Relaxed surfaces of SrHf15O31 (P1)

Miller indices refer to the conventional cell with roughly a = 6.8 Å, b = 7.9 Å, c = 10.3 Å, alpha = 90.0°, beta = 90.1°, gamma = 92.0°. A slab's termination, or an adsorbate's site, needn't be the most stable one. Unless it was free, the lattice is the bulk crystal's, which may come from another functional.

A (011) slab (30 Hf, 62 O and 2 Sr atoms), relaxed in r2SCAN with the first 39 atoms held:
94
Lattice="6.8508 0 0 -0.2544 13.0691 0 0 0 27.5872" pbc="T T F"
O 3.221 3.376 11.522
O 6.516 9.968 11.727
Hf 3.01 5.617 11.945
Hf 6.287 12.127 11.914
O 6.697 1.115 12.109
Hf 4.756 2.004 12.093
Hf 1.178 8.569 12.135
O 3.117 7.599 12.218
Hf 1.198 2.656 12.314
O 6.093 3.586 12.335
Hf 4.479 9.194 12.263
O 2.524 10.114 12.407
Hf 6.301 5.603 12.547
Hf 2.724 12.17 12.551
O 2.598 1.18 12.822
O 6.006 7.783 12.904
O 1.458 4.715 13.05
O 4.726 11.209 13.123
O 4.346 5.356 13.445
O 0.688 12.056 13.582
O 4.691 1.618 14.005
O 1.336 8.294 14.17
O 1.142 2.549 14.444
O 4.218 8.906 14.54
O 6.561 5.879 14.649
O 3.005 12.263 14.701
Hf 2.945 1.505 15.018
Hf 6.273 8.023 15.017
Hf 4.379 10.772 15.24
Hf 1.21 4.424 15.317
O 6.374 10.198 15.268
O 3.216 3.508 15.374
Hf 4.525 5.068 15.467
O 2.536 5.972 15.506
Hf 1.118 11.52 15.491
Sr 6.276 1.479 15.608
Hf 2.665 7.941 15.72
O 6.078 3.855 16.088
O 2.499 10.147 16.083
O 4.327 9.767 7.476
O 1.457 3.668 7.974
O 1.226 10.914 8.094
O 6.599 1.014 8.222
O 3.114 7.318 8.342
O 4.86 4.205 8.385
O 6.423 6.858 8.529
Hf 6.609 2.936 8.69
Hf 2.987 9.828 8.733
O 2.844 1.192 8.809
Sr 6.202 9.648 8.882
Hf 4.624 6.106 8.975
Hf 1.232 12.625 9.03
O 3.261 11.839 9.135
Hf 4.822 0.236 9.297
Hf 2.907 3.182 9.339
Hf 1.409 6.805 9.295
O 2.728 5.286 9.847
O 6.113 12.072 9.786
O 4.953 2.197 9.929
O 1.44 8.66 9.933
O 1.002 2.846 10.266
O 4.226 9.357 10.308
O 4.983 5.913 10.927
O 1.397 12.33 11.015
O 0.946 6.514 11.314
O 4.268 13.058 11.364
O 1.454 0.395 16.22
O 4.742 7.1 16.222
O 0.725 7.749 16.6
O 4.14 1.044 16.662
O 4.666 10.857 17.232
O 1.394 4.109 17.293
O 0.64 11.392 17.53
O 4.247 4.922 17.621
O 2.947 8.27 17.772
O 6.47 1.75 18.007
Hf 1.092 0.314 18.317
Hf 4.431 6.842 18.315
Hf 6.291 3.885 18.356
Hf 2.766 10.45 18.402
Hf 4.435 1.023 18.587
Hf 0.921 7.548 18.588
O 5.793 8.396 18.621
O 2.444 1.822 18.729
O 6.358 5.991 18.708
Hf 5.937 10.499 18.795
O 2.73 12.463 18.785
Hf 2.598 3.944 18.862
O 2.596 6.188 19.204
O 5.941 12.594 19.234
O 4.585 2.992 19.273
O 1.109 9.506 19.278
O 4.177 10.253 19.707
O 0.848 3.824 19.756

A (10-1) slab (30 Hf, 62 O and 2 Sr atoms), relaxed in r2SCAN with the first 39 atoms held:
94
Lattice="7.9551 0 0 -0.2497 12.4083 0 0 0 26.3298" pbc="T T F"
O 2.703 8.26 11.052
O 1.845 4.972 11.178
O 5.5 11.108 11.219
Hf 3.67 10.032 11.517
Sr 7.726 3.755 11.634
Hf 5.313 0.736 11.7
Hf 1.263 6.928 11.679
Hf 1.905 0.383 11.846
Hf 3.315 3.54 11.909
Hf 5.722 6.733 11.922
Hf 7.206 9.756 11.928
O 5.306 8.696 12.267
O 1.605 2.351 12.398
O 4.55 5.148 12.401
O 0.235 11.446 12.457
O 7.457 5.915 12.629
O 3.436 11.982 12.708
O 0.671 8.668 12.831
O 4.716 2.389 12.911
O 2.372 6.805 13.419
O 6.421 0.567 13.458
O 3.268 9.64 13.62
O 7.395 3.391 13.916
O 2.629 4.055 13.872
O 6.544 10.097 13.993
O 5.482 6.873 14.081
O 1.679 0.546 14.168
Hf 4.954 8.88 14.383
Hf 3.73 5.652 14.474
Hf 7.56 11.888 14.481
Hf 1.27 2.666 14.552
Hf 5.77 2.236 14.676
Hf 1.629 8.401 14.678
Hf 7.151 5.363 14.768
Hf 3.036 11.593 14.786
O 5.225 4.232 15.016
O 0.186 7.139 15.088
O 1.225 10.494 15.113
O 4.367 0.844 15.312
O 2.784 3.27 7.775
O 6.449 9.298 7.833
O 3.531 6.114 7.971
O 2.871 0.288 8.095
O 7.432 12.148 8.063
O 6.777 6.334 8.201
O 5.709 3.04 8.32
O 1.606 9.123 8.358
Hf 5.193 5.216 8.605
Hf 3.91 1.942 8.741
Hf 7.697 8.098 8.77
Hf 1.29 11.502 8.841
Hf 7.274 1.656 8.994
Hf 2.014 4.631 9.025
Hf 5.944 10.852 8.99
O 5.456 0.433 9.111
Hf 3.123 7.916 9.069
O 0.422 3.433 9.203
O 1.409 6.707 9.395
O 4.294 9.573 9.487
O 3.827 3.98 9.909
O 7.614 10.186 9.937
O 0.92 0.669 10.065
O 4.885 6.564 10.094
O 2.289 11.135 10.598
O 3.553 1.558 10.78
O 6.635 1.887 10.839
O 7.35 7.775 10.791
O 3.515 7.683 15.544
O 7.613 1.425 15.573
O 0.765 4.378 15.734
O 4.55 10.378 15.721
O 2.287 2.35 16.276
O 3.291 5.28 16.418
O 7.006 11.474 16.381
O 6.556 5.531 16.695
O 5.561 2.461 16.88
O 2.563 11.904 16.874
O 1.551 8.721 17.062
Hf 3.787 1.345 17.236
Hf 4.938 4.52 17.295
Hf 0.761 10.684 17.273
Hf 1.651 4.041 17.534
Hf 7.295 1.146 17.594
Hf 3.186 7.282 17.605
Hf 5.331 10.529 17.597
Sr 7.54 7.291 17.887
O 5.413 0.118 18.13
O 4.197 9.003 18.143
O 7.057 9.666 18.093
O 0.188 2.853 18.206
O 1.64 6.005 18.25
O 3.484 3.219 18.264
O 4.645 6.158 18.421
O 0.365 12.306 18.418

A (101) slab (60 Hf, 124 O and 4 Sr atoms), relaxed in r2SCAN with the first 70 atoms held:
188
Lattice="12.4374 0 0 -0.2942 15.9076 0 0 0 26.813" pbc="T T F"
Hf 5.205 2.052 11.621
Hf 11.331 6.067 11.586
Hf 5.058 10.006 11.621
Hf 11.184 14.02 11.586
Hf 8.215 4.563 11.734
Hf 8.068 12.516 11.734
Sr 8.634 0.159 11.824
Hf 2.058 0.547 11.752
Hf 2.479 4.092 11.846
Sr 8.487 8.113 11.824
Hf 1.911 8.501 11.752
Hf 2.332 12.046 11.846
Hf 11.852 2.751 11.911
Hf 11.705 10.705 11.911
Hf 5.404 6.556 11.967
Hf 5.257 14.51 11.967
O 0.384 4.455 12.31
O 0.237 12.409 12.31
O 6.387 0.448 12.385
O 6.24 8.402 12.385
O 3.743 5.479 12.489
O 3.596 13.433 12.489
O 3.209 2.275 12.718
O 3.062 10.229 12.718
O 9.422 6.056 12.765
O 9.275 14.009 12.765
O 0.281 1.177 12.876
O 0.133 9.13 12.876
O 6.599 5.219 12.978
O 6.452 13.173 12.978
O 8.416 3.332 13.406
O 8.269 11.285 13.406
O 2.106 7.521 13.514
O 1.959 15.475 13.514
O 5.665 2.606 13.59
O 5.518 10.559 13.59
O 11.745 6.479 13.681
O 11.598 14.432 13.681
O 11.144 3.136 13.824
O 10.997 11.09 13.824
O 4.931 7.13 14.044
O 4.784 15.083 14.044
O 2.144 4.32 14.106
O 1.997 12.274 14.106
O 8.562 0.426 14.202
O 8.415 8.38 14.202
Hf 6.372 0.692 14.533
Hf 3.222 6.121 14.512
Hf 6.225 8.646 14.533
Hf 3.075 14.074 14.512
Hf 0.074 4.681 14.564
Hf -0.074 12.635 14.564
Hf 0.553 0.166 14.716
Hf 9.501 2.18 14.676
Hf 6.692 4.119 14.684
Hf 0.406 8.119 14.716
Hf 9.353 10.133 14.676
Hf 6.545 12.073 14.684
Hf 3.557 2.718 14.779
Hf 9.718 6.643 14.76
Hf 3.41 10.672 14.779
Hf 9.571 14.597 14.76
O 10.939 0.585 15.126
O 10.792 8.539 15.126
O 4.667 4.519 15.172
O 4.52 12.473 15.172
O 1.895 1.579 15.315
O 8.09 5.503 15.33
O 1.748 9.533 15.315
O 7.943 13.457 15.33
O 9.272 6.991 7.824
O 5.679 15.142 7.881
O 2.521 3.059 8.045
O 5.914 7.219 7.962
O 11.71 2.623 8.139
O 2.945 6.269 8.085
O 2.628 10.903 8.074
O 2.868 14.163 8.116
O 5.677 3.959 8.214
O 9.165 10.295 8.165
O 11.92 10.949 8.156
O 12.382 0.067 8.363
O 12.265 8.157 8.403
O 5.9 12.099 8.39
O 8.661 15.047 8.382
O 8.948 2.048 8.556
Hf 1.088 1.945 8.735
Hf 10.393 0.475 8.85
Hf 3.786 4.471 8.836
Hf 7.569 6.638 8.808
Hf 10.181 8.455 8.766
Hf 1.039 9.937 8.758
Hf 6.975 13.971 8.804
Hf 3.74 12.37 8.862
Hf 7.063 2.816 8.994
Hf 4.144 15.652 9.047
Hf 1.074 6.497 9.136
Hf 4.287 7.704 9.08
Hf 7.173 10.487 9.088
Hf 0.959 14.421 9.139
Hf 10.38 3.719 9.197
O 8.432 4.536 9.242
Hf 10.355 11.677 9.182
O 2.355 0.383 9.353
O 11.823 5.24 9.408
O 2.222 8.308 9.469
O 7.996 8.53 9.476
O 5.406 9.45 9.487
O 8.329 12.329 9.48
O 11.659 13.336 9.488
O 5.73 1.359 9.557
O 4.742 6.055 10.046
O 1.984 12.871 10.037
O 4.758 14.013 9.994
O 2.088 4.987 10.09
O 10.648 9.969 10.341
O 10.713 1.994 10.412
O 10.345 7.344 10.478
O 4.049 3.397 10.593
O 10.239 15.404 10.578
O 1.164 2.35 10.737
O 3.976 11.448 10.66
O 7.277 6.243 10.823
O 1.066 10.324 10.778
O 7.126 14.239 10.811
O 7.005 3.042 10.992
O 0.657 7.045 11.063
O 6.94 10.867 11.051
O 0.58 14.974 11.061
O 4.088 0.212 11.233
O 10.291 4.244 11.23
O 3.962 8.201 11.273
O 10.188 12.195 11.277
O 1.048 14.265 15.544
O 4.772 1.4 15.576
O 7.583 2.377 15.632
O 1.194 6.322 15.552
O 4.644 9.38 15.602
O 7.494 10.384 15.614
O 10.854 5.249 15.709
O 10.727 13.189 15.722
O 6.503 15.603 16.241
O 0.346 3.694 16.265
O 6.671 7.703 16.272
O 0.236 11.627 16.262
O 10.061 2.668 16.488
O 3.567 6.492 16.484
O 9.904 10.619 16.524
O 3.397 14.518 16.471
O 6.507 4.394 16.789
O 0.262 0.353 16.858
O 3.161 3.206 16.913
O 9.4 7.257 16.905
O 0.07 8.322 16.862
O 9.217 15.196 16.862
O 3.036 11.158 16.966
O 6.407 12.157 17.043
Hf 7.55 6.137 17.236
Hf 7.409 14.19 17.22
Hf 1.395 2.119 17.281
Hf 1.281 10.039 17.297
Hf 10.663 0.953 17.402
Hf 4.441 4.879 17.425
Hf 10.538 8.834 17.387
Hf 4.242 12.977 17.447
Hf 11.135 4.308 17.544
Hf 8.107 10.967 17.532
Hf 11.168 12.3 17.56
Hf 1.502 14.671 17.64
Hf 7.892 2.831 17.72
Hf 1.613 6.585 17.662
Sr 4.702 8.292 17.744
Sr 4.921 0.603 17.899
O 9.012 4.611 18.041
O 9.063 12.599 18.048
O 2.402 0.591 18.236
O 12.301 5.741 18.231
O 2.248 8.46 18.198
O 11.97 2.471 18.285
O 5.793 6.192 18.329
O 11.853 10.422 18.304
O -0.185 13.727 18.267
O 5.654 14.18 18.313
O 9.125 1.438 18.519
O 8.851 9.466 18.509
O 6.271 2.422 18.568
O 2.872 5.408 18.604
O 2.74 13.44 18.626

A (011) slab (30 Hf, 62 O and 2 Sr atoms), relaxed in r2SCAN with the first 41 atoms held:
94
Lattice="6.8508 0 0 -0.2544 13.0691 0 0 0 27.3844" pbc="T T F"
O 4.497 4.063 11.285
O -0.011 1.036 11.394
O 3.284 7.421 11.446
Hf 6.551 3.18 11.762
Hf 2.969 9.731 11.763
O 6.652 5.355 12.013
Hf 4.658 5.93 11.985
O 3.24 11.734 12.119
Hf 1.234 12.651 12.062
Hf 4.804 0.225 12.212
Hf 1.396 6.677 12.236
O 2.814 1.129 12.251
Sr 6.3 9.705 12.353
Hf 2.943 3.098 12.465
O 2.777 5.304 12.828
O 6.102 12.081 12.833
O 5.017 2.227 12.93
O 1.476 8.587 12.963
O 1.014 2.998 13.324
O 4.178 9.323 13.379
O 4.944 5.929 14.005
O 1.382 12.265 14.078
O 0.936 6.528 14.376
O 4.261 13.055 14.436
O 3.221 3.376 14.572
O 6.516 9.968 14.777
Hf 3.01 5.617 14.995
Hf 6.287 12.127 14.964
Hf 4.756 2.004 15.143
O 6.697 1.115 15.159
Hf 1.178 8.569 15.185
O 3.117 7.599 15.268
Hf 4.479 9.194 15.312
Hf 1.198 2.656 15.364
O 6.093 3.586 15.385
O 2.524 10.114 15.457
Hf 6.301 5.603 15.597
Hf 2.724 12.17 15.601
O 2.598 1.18 15.872
O 6.006 7.783 15.954
O 1.458 4.715 16.1
O 5.123 0.907 7.769
O 1.514 7.361 7.817
O 1.281 1.782 8.21
O 4.572 8.2 8.191
O 6.624 5.063 8.275
O 3.101 11.591 8.264
Hf 3.375 0.768 8.658
O 3.475 2.879 8.736
Hf 6.611 7.321 8.705
O -0.121 9.405 8.695
Hf 4.725 10.222 8.807
O 6.186 11.796 8.825
Hf 1.451 3.697 8.896
O 2.885 5.266 8.913
Hf 4.833 4.373 9.141
Hf 1.276 10.923 9.146
Hf 6.543 0.768 9.172
Hf 2.951 7.352 9.15
O 2.627 9.382 9.603
O 6.285 2.976 9.696
O 1.463 12.903 9.83
O 5.042 6.31 9.932
O 4.589 0.572 10.222
O 0.865 7.259 10.372
O 4.737 9.999 10.702
O 1.65 3.514 10.873
O 1.163 10.741 11.17
O 4.724 11.208 16.164
O 4.331 5.304 16.522
O 0.7 11.894 16.581
O 4.72 1.892 17.135
O 1.31 8.423 17.209
O 1.099 2.59 17.513
O 6.58 5.961 17.626
O 4.376 8.998 17.601
O 2.998 12.349 17.649
Hf 3.007 1.477 18.222
Hf 1.169 4.457 18.242
Hf 6.226 7.894 18.166
Hf 4.334 10.909 18.206
Hf 4.494 5.097 18.523
O 2.462 6.033 18.518
Hf 1.132 11.586 18.503
Hf 2.529 8.046 18.739
O 3.078 3.609 18.834
O 6.153 10.823 18.93
O 1.327 0.302 19.142
Sr 6.189 1.676 19.146
O 6.219 4.116 19.218
O 4.666 7.019 19.201
O 2.641 10.218 19.155
O 4.094 0.879 19.637
O 0.761 8.001 19.6

A (10-1) slab (30 Hf, 62 O and 2 Sr atoms), relaxed in r2SCAN with the first 40 atoms held:
94
Lattice="7.9551 0 0 -0.2497 12.4083 0 0 0 26.3278" pbc="T T F"
O 2.869 0.29 10.989
O 7.385 12.035 11.033
O 6.784 6.332 11.109
O 5.722 3.108 11.198
O 1.669 9.19 11.285
Hf 5.193 5.116 11.5
Hf 3.97 1.888 11.591
Hf -0.155 8.124 11.598
Hf 1.26 11.31 11.669
Hf 1.869 4.637 11.795
Hf 5.76 10.88 11.792
Hf 7.39 1.598 11.885
Hf 3.276 7.829 11.902
O 5.465 0.468 12.132
O 0.426 3.375 12.205
O 1.465 6.73 12.23
O 4.357 9.488 12.429
O 3.769 3.913 12.648
O 7.588 10.069 12.714
O 0.928 0.63 12.909
O 4.796 6.6 12.896
O 2.306 11.13 13.419
O 3.533 1.546 13.638
O 7.343 7.699 13.638
O 6.595 1.953 13.709
O 2.703 8.26 13.888
O 1.845 4.972 14.014
O 5.5 11.108 14.054
Hf 3.67 10.032 14.353
Hf 5.313 0.736 14.535
Sr 7.726 3.755 14.47
Hf 1.263 6.928 14.514
Hf 1.905 0.383 14.681
Hf 3.315 3.54 14.745
Hf 5.722 6.733 14.758
Hf 7.206 9.756 14.763
O 5.306 8.696 15.103
O 1.605 2.351 15.233
O 4.55 5.148 15.237
O 0.235 11.446 15.292
O 2.526 7.487 7.768
O 6.65 10.259 7.788
O 7.565 4.05 8.05
O 2.98 4.508 8.087
O 3.452 10.29 8.072
O 2.11 1.27 8.308
O 5.62 7.233 8.348
Sr 7.592 12.239 8.576
Hf 3.778 6.296 8.661
Hf 1.609 3.255 8.795
Hf 5.335 9.423 8.806
Hf 2.027 8.997 9.021
Hf 3.19 12.184 9.043
O 4.858 1.426 9.116
Hf 6.121 2.974 9.138
Hf 7.333 6.009 9.124
O 5.495 4.899 9.43
O 0.404 7.723 9.494
O 1.483 11.003 9.506
O 7.739 2.071 9.785
O 3.66 8.24 9.91
O 0.931 4.965 9.988
O 4.807 11.153 9.993
O 2.648 3.055 10.539
O 6.387 9.199 10.602
O 3.503 5.892 10.744
O 7.47 5.897 15.502
O 3.435 11.976 15.524
O 4.764 2.41 15.712
O 0.652 8.631 15.667
O 2.281 6.689 16.222
O 6.361 0.487 16.266
O 3.243 9.594 16.368
O 7.347 3.337 16.669
O 2.756 3.958 16.816
O 5.517 6.889 16.894
O 6.569 10.113 16.853
O 1.701 0.56 16.989
Hf 3.84 5.667 17.239
Hf 4.889 8.927 17.327
Hf 7.664 11.85 17.277
Hf 1.11 2.686 17.404
Hf 5.728 2.059 17.493
Hf 1.592 8.32 17.473
Hf 7.251 5.358 17.597
Hf 3.092 11.59 17.564
O 5.406 4.463 18.047
O 1.29 10.498 17.977
O 0.175 7.141 18.127
O 4.272 0.905 18.164
O 3.425 7.568 18.232
O 7.555 1.285 18.301
O 0.68 4.286 18.54
O 4.366 10.411 18.52

A (2-10) slab (60 Hf, 124 O and 4 Sr atoms), relaxed in r2SCAN with the first 71 atoms held:
188
Lattice="10.3646 0 0 0.0311 17.1008 0 0 0 28.6404" pbc="T T F"
Hf 2.311 1.068 12.005
O 0.726 2.333 12.039
O 1.257 5.259 12.099
Hf 2.768 10.286 12.094
O 5.895 2.484 12.163
O 6.28 5.395 12.214
Hf 7.804 10.136 12.153
O 3.451 14.776 12.515
Hf 5.22 7.199 12.645
O 3.824 11.917 12.569
O 8.977 11.887 12.589
O 8.618 14.72 12.612
Sr 10.356 7.278 12.662
O 1.132 11.476 12.934
Hf 4.858 16.136 12.942
Hf 9.992 16.214 12.916
O 6.693 8.571 12.969
O 6.28 11.548 12.988
O 8.883 1.046 13.305
O 4.067 3.786 13.32
O 3.758 0.899 13.426
O 9.369 3.845 13.38
Hf 2.209 13.341 13.408
Hf 7.433 13.288 13.451
Hf 2.612 5.192 13.702
Hf 7.837 5.172 13.742
O 0.932 14.806 13.662
O 1.236 0.537 13.822
O 6.348 0.536 13.767
O 5.975 14.685 13.807
O 3.236 9.857 14.07
Hf 0.003 2.281 14.207
Hf 5.288 2.352 14.184
O 3.74 7.032 14.173
O 8.515 9.913 14.153
O 8.794 6.9 14.355
O 1.548 3.622 14.526
Hf 4.81 11.308 14.54
Hf 10.029 11.275 14.529
O 6.72 3.669 14.571
O 6.227 6.59 14.566
O 1.245 6.713 14.622
O 9.282 16.256 14.808
Hf 7.413 8.392 15.003
O 8.77 12.943 14.987
O 3.715 13.102 14.96
O 4.004 15.979 14.958
Hf 2.319 8.358 15.19
O 0.733 9.623 15.224
Hf 7.781 0.325 15.338
Hf 2.745 0.475 15.279
O 5.902 9.774 15.348
O 1.264 12.549 15.284
O 6.288 12.685 15.399
O 3.428 4.965 15.7
O 3.801 2.106 15.754
O 8.953 2.076 15.774
O 8.595 4.909 15.797
Hf 5.228 14.489 15.83
Sr 10.364 14.567 15.847
O 1.109 1.665 16.119
Hf 4.835 6.325 16.127
Hf 9.969 6.403 16.101
O 6.257 1.737 16.173
O 6.7 15.861 16.154
O 8.891 8.336 16.49
O 4.075 11.076 16.505
Hf 2.185 3.529 16.593
Hf 7.409 3.477 16.636
O 3.765 8.188 16.611
O 9.376 11.135 16.565
O 8.431 12.299 7.623
O 3.293 12.37 7.713
O 9.046 1.959 8.065
O 0.99 9.566 8.204
O 6.074 9.541 8.255
Hf 9.669 13.687 8.442
O 3.776 1.362 8.546
Hf 4.477 13.804 8.454
O 8.582 15.329 8.635
Hf 7.302 11.053 8.71
Hf 2.159 11.032 8.762
O 3.515 15.573 8.757
Sr 10.038 0.047 9.049
O 0.907 14.961 9.05
O 0.706 12.293 9.07
O 5.932 12.474 9.058
O 6 15.301 9.087
Hf 7.857 2.875 9.189
Hf 2.874 3.031 9.163
O 3.552 7.46 9.267
O 8.688 7.516 9.325
O 3.918 4.594 9.431
Hf 4.977 17.035 9.491
O 8.998 4.589 9.575
O 6.551 1.298 9.734
O 1.311 4.207 9.707
Hf 4.934 8.796 9.744
Hf 10.124 8.851 9.689
O 6.432 4.392 9.809
O 8.905 10.67 9.913
O 3.746 10.618 10.138
Hf 2.437 6.082 10.214
Hf 7.663 6.055 10.236
O 3.81 13.452 10.237
O 9.005 13.405 10.263
O 1.018 7.444 10.425
Hf 2.335 15.062 10.444
Hf 7.651 15.053 10.457
O 6.072 7.399 10.624
O 1.258 10.355 10.685
O 6.374 10.447 10.675
O 8.638 2.468 10.971
O 3.327 2.566 10.986
Hf 5.268 12.159 11.045
Hf 10.381 12.025 11.057
O 8.782 16.701 11.083
O 3.711 16.865 11.057
Hf 10.115 4.032 11.269
Hf 4.983 4.095 11.286
O 1.168 16.625 11.339
O 1.393 13.472 11.433
O 6.211 16.441 11.411
O 6.583 13.564 11.467
O 9.385 9.067 11.673
Hf 7.39 1.049 11.795
O 3.733 5.835 11.793
O 4.013 8.682 11.817
O 8.78 5.705 11.864
Hf 2.668 12.526 16.804
Hf 7.886 12.499 16.837
O 0.852 4.97 16.931
O 6.329 7.772 16.931
O 5.89 4.871 17.041
O 1.211 7.885 17.022
O 3.794 14.278 17.34
O 3.37 17.088 17.262
O 8.704 17.081 17.303
Hf 5.257 9.62 17.404
Hf 10.23 9.53 17.497
Hf 4.802 1.47 17.646
O 8.898 14.12 17.551
Hf 10.009 1.476 17.652
O 1.436 11.05 17.688
O 6.661 11.094 17.699
O 6.334 13.857 17.712
O 1.318 13.981 17.826
O 3.663 3.148 18.045
O 8.693 3.005 18.142
O 9.184 6.438 18.106
Hf 7.627 15.585 18.251
O 3.808 6.206 18.353
Hf 2.676 7.886 18.414
O 0.99 16.999 18.413
O 6.195 0.116 18.528
Hf 7.567 7.538 18.531
Hf 2.558 15.532 18.522
O 1.165 2.796 18.564
O 6.142 2.921 18.715
O 3.719 9.5 18.832
O 8.827 9.282 18.986
O 8.732 12.182 19.05
O 3.494 12.309 18.961
Hf 5.077 4.744 19.072
O 6.284 9.094 19.2
Hf 5.142 13.541 19.311
Hf 10.233 13.664 19.285
Sr 9.993 4.646 19.369
O 1.26 9.008 19.385
O 6.514 6.098 19.459
Hf 7.381 10.806 19.526
Hf 2.128 10.913 19.505
O 4.027 1.006 19.619
O 9.292 1.08 19.675
O 9.172 15.381 19.751
Hf 2.673 2.438 19.898
O 4.004 15.233 19.883
Hf 7.66 2.239 20.005
O 6.517 15.077 19.982
O 1.326 15.102 20.157
O 6.066 12.106 20.3
O 0.858 12.191 20.264
Hf 5.487 16.783 20.302
Hf 0.322 16.857 20.277
O 3.749 4.009 20.474
O 8.376 3.696 20.871
O 1.536 1.169 20.982
O 6.606 0.956 21.195

A (101) slab (30 Hf, 62 O and 2 Sr atoms), relaxed in r2SCAN with the first 39 atoms held:
94
Lattice="7.9551 0 0 0.23 12.4353 0 0 0 26.3846" pbc="T T F"
O 0.91 0.81 11.106
O 4.946 6.925 11.068
O 7.827 4.076 11.237
O 3.999 10.373 11.254
Hf 6 5.242 11.621
Hf 2.099 11.442 11.586
Hf 3.545 8.298 11.734
Hf 7.446 2.068 11.752
Hf 3.91 2.554 11.846
Sr 7.956 8.635 11.824
Hf 5.423 11.901 11.911
Hf 1.5 5.524 11.967
O 3.508 0.466 12.31
O 7.625 6.394 12.385
O 2.546 3.844 12.489
O 5.739 3.251 12.718
O 2.075 9.532 12.765
O 6.784 0.302 12.876
O 2.859 6.694 12.978
O 4.78 8.476 13.406
O 0.474 2.245 13.514
O 5.455 5.712 13.59
O 1.695 11.863 13.681
O 5.026 11.2 13.824
O 0.918 5.062 14.044
O 3.676 2.223 14.106
O 7.687 8.568 14.202
Hf 1.895 3.334 14.512
Hf 7.381 6.384 14.533
Hf 3.276 0.16 14.564
Hf 7.8 0.556 14.716
Hf 3.96 6.767 14.684
Hf 5.952 9.539 14.676
Hf 5.303 3.607 14.779
Hf 1.493 9.84 14.76
O 7.573 10.948 15.126
O 3.523 4.75 15.172
O 6.411 1.924 15.315
O 2.602 8.191 15.33
O 0.78 5.94 7.923
O 5.758 9.416 8.046
O 4.904 12.205 7.951
O 1.744 3.061 8.132
O 5.047 2.698 8.205
O 1.26 8.936 8.188
O 3.839 6.055 8.379
O 7.97 12.351 8.381
Hf 5.946 0.977 8.811
Hf 2.061 7.145 8.802
Hf 7.707 10.042 8.831
Hf 3.585 3.853 8.878
Hf 4.406 10.619 9.049
Hf 1.39 1.172 9.131
Hf 0.267 4.384 9.071
Hf 5.467 7.368 9.107
O 7.599 2.316 9.481
O 6.552 5.591 9.54
O 3.765 8.544 9.511
O 2.735 11.879 9.564
O 7.084 8.337 9.771
O 1.941 4.999 10.007
O 2.979 2.21 10.103
O 6.063 11.241 10.082
O 0.646 10.533 10.623
O 4.546 4.141 10.672
O 1.835 7.379 10.838
O 5.571 1.303 10.87
O 1.659 1.317 15.591
O 6.606 4.832 15.633
O 5.676 7.689 15.647
O 2.896 10.974 15.76
O 4.264 0.464 16.303
O 0.39 6.811 16.294
O 1.468 3.691 16.496
O 5.458 10.103 16.537
O 7.599 0.231 16.898
O 4.816 3.254 17.01
O 0.858 9.502 16.954
O 3.883 6.616 17.087
Hf 1.88 7.671 17.225
Hf 5.873 1.461 17.284
Hf 3.071 4.484 17.427
Hf 7.243 10.71 17.389
Hf 5.095 8.306 17.536
Hf 3.81 11.379 17.568
Hf 1.32 1.755 17.654
Sr 7.627 4.856 17.756
O 3.459 9.274 18.056
O 7.445 2.427 18.222
O 2.177 0.049 18.318
O 1.834 5.913 18.318
O 5.717 12.023 18.312
O 6.602 9.021 18.524
O 2.545 2.993 18.627
